Ba2MgTe3 (P-6)

Ba2MgTe3 was modelled from Ba2CuSe3 (P-6; itself a randomly generated crystal) by replacing Se by Te, then replacing Cu by Mg.

Method
The geometry is from PBEsol (VASP, 500 eV cutoff) under symmetry constraints. Values from the machine-learned potential PET-OMat-S follow a separate relaxation.

Computing times, on virtual CPUs of a shared server
Method | k-points | One run
PBEsol (VASP) | 6×6×8 | 2.3 min on 2 CPUs
PET-OMat-S | n/a | under 1 s on 1 CPU
One run is the wall time to compute the 6-atom cell from scratch, at fixed geometry with those k-points, plus any analysis of its bands, orbitals and charges, which differs between methods.

A machine-learned potential finds that this structure, once disturbed, distorts and gains at least 208 meV per atom. Spin-orbit coupling is left out of the properties listed below, though the crystal holds Te.

Structure
Hexagonal, P-6 (No. 174), with a = 8.398 Å, c = 4.898 Å
Mg 1b (0, 0, 1/2)
Te 3k (0.0657, 0.3500, 1/2)
Ba 1f (2/3, 1/3, 1/2), 1c (1/3, 2/3, 0)

Mg has 3 Te at 2.71 Å.

Properties
Band gap (eV): PBEsol gives 1.21
Formation energy (eV/atom): PBEsol gives −1.078, PET-OMat-S gives −1.172
Volume per atom (Å³): PBEsol gives 49.86, PET-OMat-S gives 52.44
Harmonic-mean electron mass (m_e): PBEsol gives 0.412

In PBEsol the gap is indirect; the valence edge is mainly Te p.

Stability
At 0 K, PET-OMat-S finds it unstable, with imaginary vibration at the zone centre (down to 31i cm⁻¹).